Relaxed surfaces of MoO2Cl2 (Cc)

Miller indices refer to the conventional cell with roughly a = 14.0 Å, b = 3.9 Å, c = 7.6 Å, beta = 105.7°. A slab's termination, or an adsorbate's site, needn't be the most stable one. Unless it was free, the lattice is the bulk crystal's, which may come from another functional.

A (100) slab (8 Cl, 4 Mo and 8 O atoms), relaxed in r2SCAN+rVV10 with the first 4 atoms held:
20
Lattice="3.9391 0 0 0 7.7229 0 0 0 26.0094" pbc="T T F"
Cl 0.099 0.332 11.76
Cl 3.84 4.194 11.76
Cl 2.07 2.239 14.249
Cl 1.87 6.101 14.249
Cl 0.106 0.33 7.291
Cl 3.833 4.192 7.291
O 1.969 0.142 9.527
O 0.043 2.125 9.527
Mo 0.263 3.839 9.525
O 1.97 4.004 9.527
O 3.896 5.986 9.527
Mo 3.676 7.701 9.525
O 1.927 0.171 16.483
Mo 1.706 1.885 16.484
O 3.938 2.05 16.483
O 2.012 4.032 16.483
Mo 2.233 5.747 16.484
O 0.001 5.911 16.483
Cl 2.076 2.237 18.718
Cl 1.863 6.099 18.718

A (310) slab (16 Cl, 8 Mo and 16 O atoms), relaxed in r2SCAN+rVV10 with the first 14 atoms held:
40
Lattice="7.7229 0 0 1.9073 9.1291 0 0 0 26.6336" pbc="T T F"
Mo 7.744 2.378 11.614
O 1.735 2.522 11.783
O 5.596 2.577 11.848
Mo 3.883 2.721 12.017
Cl 3.529 0.781 13.187
Cl 7.391 0.91 13.338
O 3.72 3.825 13.318
O 7.581 3.824 13.316
Cl 3.529 6.738 13.295
Cl 7.391 6.868 13.448
Mo 7.744 4.928 14.617
O 1.735 5.071 14.786
O 5.596 5.127 14.851
Mo 3.883 5.27 15.02
Cl 3.559 1.11 7.041
Cl 7.362 1.64 7.434
O 1.736 7.705 7.385
Mo 1.916 8.824 8.603
O 3.664 8.973 8.77
O 7.454 9.046 8.863
Mo 3.835 0.094 9.051
Cl 5.448 7.187 9.994
O 3.686 1.259 10.283
O 7.578 1.276 10.325
Cl 3.53 4.181 10.285
Cl 9.278 7.486 10.436
Cl 7.392 4.329 10.455
Cl 1.607 0.161 16.191
Cl 3.515 3.32 16.178
O 3.719 6.373 16.309
Cl 7.405 3.471 16.353
O 7.55 6.394 16.35
Cl 5.514 0.47 16.645
Mo 7.705 7.559 17.582
O 1.695 7.729 17.768
O 5.627 7.812 17.858
Mo 3.878 7.958 18.027
Cl 3.515 6.015 19.202
O 3.696 9.079 19.242
Cl 7.427 6.55 19.595

A (100) slab (12 Cl, 6 Mo and 12 O atoms), relaxed in r2SCAN+rVV10 with the first 10 atoms held:
30
Lattice="3.9391 0 0 0 7.7229 0 0 0 32.9684" pbc="T T F"
Cl 2.07 2.239 14.249
Cl 1.87 6.101 14.249
O 1.927 0.172 16.484
Mo 1.705 1.886 16.484
O 3.938 2.049 16.484
O 2.012 4.034 16.484
Mo 2.234 5.747 16.484
O 0.001 5.911 16.484
Cl 2.069 2.24 18.719
Cl 1.87 6.101 18.719
Cl 0.106 0.33 7.291
Cl 3.833 4.192 7.291
O 1.969 0.142 9.527
O 0.043 2.125 9.527
Mo 0.263 3.839 9.525
O 1.97 4.004 9.527
O 3.896 5.986 9.527
Mo 3.676 7.701 9.525
Cl 0.099 0.332 11.76
Cl 3.84 4.194 11.76
Cl 3.839 0.285 21.208
Cl 0.1 4.147 21.208
O 1.97 0.096 23.442
O 3.897 2.078 23.442
Mo 3.676 3.792 23.443
O 1.969 3.957 23.442
O 0.043 5.939 23.442
Mo 0.263 7.654 23.443
Cl 3.833 0.283 25.677
Cl 0.106 4.145 25.677
